Relaxed crystal structures

Ag2AsS2 (Pc), relaxed in r2SCAN+rVV10:
{"group": "Pc", "cell": {"a": 9.597, "b": 12.944, "c": 6.822, "beta": 99.34}, "sites": [["Ag", "2a", 0, 0.0054, 0], ["Ag", "2a", 0.1127, 0.1759, 0.7404], ["Ag", "2a", 0.1201, 0.2922, 0.1539], ["Ag", "2a", 0.1975, 0.4051, 0.5734], ["Ag", "2a", 0.3945, 0.0999, 0.2689], ["Ag", "2a", 0.5076, 0.394, 0.4748], ["Ag", "2a", 0.7319, 0.1031, 0.7494], ["Ag", "2a", 0.8534, 0.4065, 0.9764], ["As", "2a", 0.466, 0.332, 0.0341], ["As", "2a", 0.4725, 0.186, 0.7894], ["As", "2a", 0.7734, 0.1855, 0.1973], ["As", "2a", 0.7835, 0.3268, 0.4521], ["S", "2a", 0.0045, 0.1331, 0.2597], ["S", "2a", 0.2489, 0.4016, 0.9531], ["S", "2a", 0.317, 0.0776, 0.8986], ["S", "2a", 0.3457, 0.2442, 0.5032], ["S", "2a", 0.5872, 0.4344, 0.8605], ["S", "2a", 0.6696, 0.0694, 0.3659], ["S", "2a", 0.8877, 0.2565, 0.7384], ["S", "2a", 0.9542, 0.4214, 0.347]]}

AuAsS (P21/m), relaxed in r2SCAN+rVV10:
{"group": "P2_1/m", "cell": {"a": 5.814, "b": 3.746, "c": 6.202, "beta": 97.29}, "sites": [["Au", "2e", 0.0604, 0.25, 0.2036], ["As", "2e", 0.4512, 0.25, 0.1168], ["S", "2e", 0.7321, 0.25, 0.3837]]}
